Relaxed point defects in Mg3AgGaTe5 (C2221)

Each is one defect in a periodic cell, named by the atoms that it adds and removes. Nearby atoms may have rearranged, and its site needn't be the most stable one. Unless it was free, the lattice is the bulk crystal's, which may come from another functional.

Hf in place of one Ga atom (Ag8Ga7HfMg24Te40, charge +1), loosely relaxed in r2SCAN+rVV10:
80
Lattice="0 12.8183 0 0 6.4091 -12.803 -15.6355 3.2046 6.4015" pbc="T T T"
Te 0.002 8.055 -11.209
Te -3.222 11.289 -11.243
Te -3.171 17.628 -11.173
Mg -7.818 12.831 -9.599
Mg -1.561 12.809 -9.595
Mg -1.517 6.432 -9.542
Ag -4.724 9.681 -9.546
Ag -4.803 15.962 -9.544
Mg -7.872 19.202 -9.538
Te -9.441 8.107 -8.081
Te -9.418 14.51 -8.097
Te -3.231 7.946 -7.964
Te -3.203 14.345 -7.952
Te -6.238 11.316 -7.897
Te -6.213 17.704 -7.908
Ga -4.69 6.41 -6.399
Mg -14.04 9.613 -6.401
Mg -7.837 9.613 -6.402
Mg -1.651 9.616 -6.401
Ag -10.864 12.826 -6.413
Ga -4.688 12.823 -6.405
Mg -14.028 16.024 -6.403
Mg -7.836 16.021 -6.403
Mg -1.642 16.028 -6.399
Ag -10.863 19.222 -6.39
Te -6.24 7.912 -4.905
Te -6.213 14.342 -4.895
Te -3.205 4.893 -4.848
Te -12.41 8.068 -4.768
Te -3.223 11.294 -4.839
Te -12.402 14.473 -4.767
Te -15.613 17.656 -4.79
Te -9.439 11.122 -4.727
Te -9.417 17.533 -4.708
Ag -4.715 9.551 -3.276
Mg -7.867 12.839 -3.265
Mg -1.515 12.808 -3.255
Ag -4.808 16.091 -3.263
Mg -7.815 6.392 -3.202
Mg -1.565 6.429 -3.203
Ga -10.961 9.609 -3.204
Mg -13.973 12.812 -3.2
Ga -10.953 16.017 -3.207
Mg -13.963 19.22 -3.197
Te -9.435 8.07 -1.712
Te -9.422 14.492 -1.691
Te -3.227 7.949 -1.557
Te -15.61 7.95 -1.588
Te -12.406 11.148 -1.635
Te -6.267 11.23 -1.587
Te -15.633 14.356 -1.603
Te -3.177 14.427 -1.63
Te -12.401 17.549 -1.635
Te -6.216 4.887 -1.501
Mg -7.897 3.26 -0.018
Mg -1.591 3.264 0.015
Ag -10.875 6.406 -0.002
Ga -4.689 6.412 0.002
Mg -14.05 9.62 0.01
Mg -7.888 9.555 0.011
Mg -1.592 9.561 -0.017
Ag -10.871 12.814 0.002
Hf -4.697 12.818 -0.003
Mg -14.051 16.012 -0.012
Te -6.218 7.931 1.506
Te -12.4 8.081 1.632
Te -15.632 11.279 1.597
Te -6.277 14.405 1.58
Te -12.41 14.482 1.631
Te -15.607 17.69 1.583
Te -9.436 4.745 1.71
Te -9.415 11.135 1.685
Ga -10.966 3.204 3.198
Mg -13.962 6.415 3.198
Ga -10.952 9.614 3.201
Mg -13.975 12.82 3.2
Te -12.408 4.747 4.767
Te -15.612 7.986 4.784
Te -12.399 11.162 4.763
Te -15.634 14.379 4.803

Hf in place of one Ga atom (Ag8Ga7HfMg24Te40, atomic moments summing to 0.6 μB), loosely relaxed in r2SCAN+rVV10:
80
Lattice="0 12.8183 0 0 6.4091 -12.803 -15.6355 3.2046 6.4015" pbc="T T T"
Te -3.217 11.281 -11.239
Te -3.132 17.585 -11.134
Mg -1.517 6.415 -9.554
Ag -4.744 9.667 -9.565
Mg -7.8 12.824 -9.589
Mg -1.572 12.813 -9.593
Ag -4.784 15.965 -9.55
Mg -7.862 19.22 -9.558
Te -9.439 8.106 -8.071
Te -9.407 14.506 -8.086
Te -3.22 7.954 -7.982
Te 0.001 11.156 -8.002
Te -6.216 11.312 -7.89
Te -3.213 14.339 -7.943
Te -6.221 17.698 -7.924
Ga -4.69 6.41 -6.425
Mg -14.042 9.613 -6.398
Mg -7.822 9.614 -6.404
Mg -1.659 9.615 -6.403
Ag -10.865 12.824 -6.416
Ga -4.684 12.821 -6.372
Mg -14.025 16.018 -6.402
Mg -7.815 16.018 -6.394
Mg -1.646 16.023 -6.402
Ag -10.864 19.218 -6.395
Te -3.214 4.894 -4.861
Te -6.229 7.908 -4.911
Te -6.216 14.348 -4.865
Te -12.411 8.066 -4.767
Te -15.626 11.266 -4.804
Te -3.213 11.274 -4.818
Te -12.402 14.47 -4.765
Te -15.603 17.647 -4.788
Te -9.433 11.126 -4.735
Te -9.412 17.536 -4.717
Ag -4.737 9.552 -3.257
Mg -7.803 6.391 -3.206
Mg -1.577 6.424 -3.21
Ga -10.947 9.607 -3.208
Mg -13.972 12.814 -3.195
Mg -7.852 12.817 -3.236
Mg -1.523 12.815 -3.237
Ga -10.943 16.017 -3.205
Ag -4.788 16.099 -3.245
Mg -13.967 19.222 -3.193
Te -9.431 8.062 -1.712
Te -9.415 14.496 -1.688
Te -3.145 14.461 -1.666
Te -3.224 7.947 -1.556
Te -15.599 7.954 -1.574
Te -12.4 11.147 -1.634
Te -6.27 11.219 -1.591
Te -12.405 17.549 -1.635
Te -6.224 4.886 -1.493
Mg -7.877 3.238 0.008
Mg -1.597 3.252 0
Ag -10.878 6.404 -0.005
Ga -4.688 6.411 0.009
Mg -14.04 9.623 0.018
Mg -7.87 9.57 -0.009
Mg -1.594 9.563 -0.004
Ag -10.861 12.813 -0.001
Hf -4.645 12.815 0.001
Mg -14.047 16.008 -0.008
Te -6.221 7.934 1.509
Te -12.403 8.072 1.637
Te -15.632 11.28 1.598
Te -6.282 14.403 1.588
Te -12.403 14.477 1.632
Te -15.608 17.679 1.577
Te -9.431 4.755 1.708
Te -9.411 11.13 1.684
Ga -10.953 3.208 3.199
Mg -13.976 6.41 3.196
Ga -10.941 9.61 3.202
Mg -13.973 12.819 3.202
Te -12.413 4.747 4.765
Te -15.611 7.993 4.782
Te -12.401 11.156 4.765
Te -15.625 14.373 4.805

Hf in place of one Ga atom (Ag8Ga7HfMg24Te40, charge +1), loosely relaxed in HSE06:
80
Lattice="0 12.8183 0 0 6.4091 -12.803 -15.6355 3.2046 6.4015" pbc="T T T"
Te -0.003 8.057 -11.21
Te -3.217 11.29 -11.25
Te -3.183 17.656 -11.203
Mg -7.816 12.83 -9.6
Mg -1.558 12.809 -9.597
Ag -4.797 15.967 -9.55
Mg -1.517 6.431 -9.548
Ag -4.719 9.673 -9.55
Mg -7.865 19.205 -9.545
Te -9.437 8.11 -8.087
Te -9.416 14.517 -8.103
Te -3.221 7.94 -7.96
Te -6.234 11.319 -7.895
Te -3.2 14.342 -7.948
Te -6.216 17.709 -7.909
Ga -4.689 6.409 -6.402
Mg -14.05 9.613 -6.402
Mg -7.835 9.613 -6.404
Mg -1.646 9.617 -6.4
Ag -10.868 12.824 -6.415
Ga -4.687 12.824 -6.402
Mg -14.031 16.024 -6.405
Mg -7.833 16.022 -6.404
Mg -1.638 16.029 -6.399
Ag -10.868 19.222 -6.389
Te -3.202 4.896 -4.85
Te -6.238 7.91 -4.908
Te -6.218 14.337 -4.893
Te -12.421 8.076 -4.764
Te -3.216 11.299 -4.841
Te -12.409 14.478 -4.762
Te -15.612 17.657 -4.793
Te -9.435 11.116 -4.721
Te -9.415 17.526 -4.704
Ag -4.712 9.556 -3.269
Mg -7.866 12.837 -3.259
Mg -1.514 12.808 -3.251
Ag -4.802 16.084 -3.254
Mg -7.815 6.392 -3.203
Mg -1.562 6.429 -3.201
Ga -10.966 9.609 -3.204
Mg -13.978 12.811 -3.203
Ga -10.954 16.015 -3.206
Mg -13.968 19.22 -3.198
Te -9.432 8.077 -1.716
Te -9.416 14.499 -1.694
Te -15.61 7.952 -1.589
Te -12.412 11.146 -1.64
Te -0.001 11.172 -1.599
Te -6.256 11.256 -1.558
Te -15.632 14.356 -1.604
Te -3.185 14.398 -1.6
Te -12.407 17.545 -1.642
Te -6.219 4.89 -1.496
Te -3.22 7.948 -1.548
Mg -7.89 3.255 -0.017
Mg -1.592 3.26 0.015
Ag -10.878 6.406 -0.002
Ga -4.687 6.411 0.002
Mg -14.053 9.622 0.01
Mg -7.884 9.559 0.01
Mg -1.592 9.567 -0.014
Ag -10.872 12.814 0.004
Hf -4.699 12.821 0
Mg -14.054 16.012 -0.013
Te -6.219 7.929 1.5
Te -12.408 8.087 1.637
Te -15.632 11.279 1.598
Te -6.261 14.378 1.552
Te -12.416 14.487 1.637
Te -15.609 17.687 1.583
Te -9.431 4.737 1.712
Te -9.408 11.131 1.69
Ga -10.968 3.206 3.199
Mg -13.968 6.415 3.197
Ga -10.953 9.617 3.198
Mg -13.979 12.82 3.201
Te -12.419 4.74 4.762
Te -15.614 7.982 4.787
Te -12.403 11.157 4.756

Hf in place of one Ga atom (Ag8Ga7HfMg24Te40, atomic moments summing to 0.6 μB), loosely relaxed in HSE06:
80
Lattice="0 12.8183 0 0 6.4091 -12.803 -15.6355 3.2046 6.4015" pbc="T T T"
Te -3.217 11.292 -11.25
Te -0.002 8.072 -11.207
Te -3.093 17.62 -11.155
Ag -4.75 9.662 -9.572
Mg -7.812 12.826 -9.598
Mg -1.573 12.813 -9.597
Ag -4.769 15.977 -9.579
Mg -7.858 19.238 -9.556
Mg -1.512 6.408 -9.548
Te -9.459 8.113 -8.076
Te -9.409 14.516 -8.094
Te -3.216 7.95 -7.97
Te -0.001 11.152 -8.008
Te -6.232 11.32 -7.889
Te -3.208 14.34 -7.937
Te -6.215 17.709 -7.924
Ga -4.688 6.414 -6.424
Mg -14.075 9.617 -6.407
Mg -7.84 9.614 -6.409
Mg -1.657 9.621 -6.4
Ag -10.881 12.82 -6.427
Ga -4.688 12.821 -6.383
Mg -14.023 16.019 -6.406
Mg -7.812 16.026 -6.405
Mg -1.642 16.029 -6.396
Ag -10.875 19.232 -6.371
Te -3.212 4.9 -4.86
Te -6.233 7.913 -4.92
Te -6.22 14.338 -4.884
Te -12.446 8.081 -4.76
Te -0.001 8.079 -4.801
Te -3.215 11.291 -4.831
Te -12.404 14.479 -4.759
Te -15.597 17.637 -4.787
Te -9.456 11.113 -4.737
Te -9.409 17.53 -4.71
Mg -7.806 6.399 -3.208
Mg -1.576 6.428 -3.203
Ga -10.97 9.606 -3.211
Ag -4.744 9.57 -3.241
Mg -13.981 12.811 -3.206
Mg -7.862 12.807 -3.25
Mg -1.517 12.828 -3.244
Ga -10.942 16.016 -3.206
Ag -4.773 16.067 -3.234
Mg -13.982 19.22 -3.188
Te -9.452 8.063 -1.723
Te -9.409 14.509 -1.7
Te -15.59 7.957 -1.558
Te -12.41 11.149 -1.641
Te -6.328 11.23 -1.584
Te -3.11 14.421 -1.64
Te -12.407 17.543 -1.648
Te -6.221 4.893 -1.502
Te -3.219 7.948 -1.548
Mg -7.871 3.247 0.01
Mg -1.611 3.253 -0.016
Ag -10.896 6.415 0.004
Ga -4.691 6.412 0
Mg -14.043 9.634 0.023
Mg -7.878 9.562 -0.02
Mg -1.595 9.566 0.015
Ag -10.849 12.808 -0.001
Hf -4.676 12.808 0.001
Mg -14.046 16.004 -0.023
Te -6.227 7.926 1.5
Te -6.322 14.4 1.58
Te -12.411 14.482 1.632
Te -15.593 17.679 1.56
Te -9.446 4.75 1.712
Te -12.41 8.097 1.653
Te -9.401 11.121 1.697
Ga -10.971 3.211 3.196
Mg -13.986 6.417 3.189
Ga -10.939 9.622 3.206
Mg -13.976 12.82 3.201
Te -12.438 4.74 4.752
Te -15.608 7.997 4.783
Te -12.4 11.158 4.76
Te -15.632 14.361 4.796
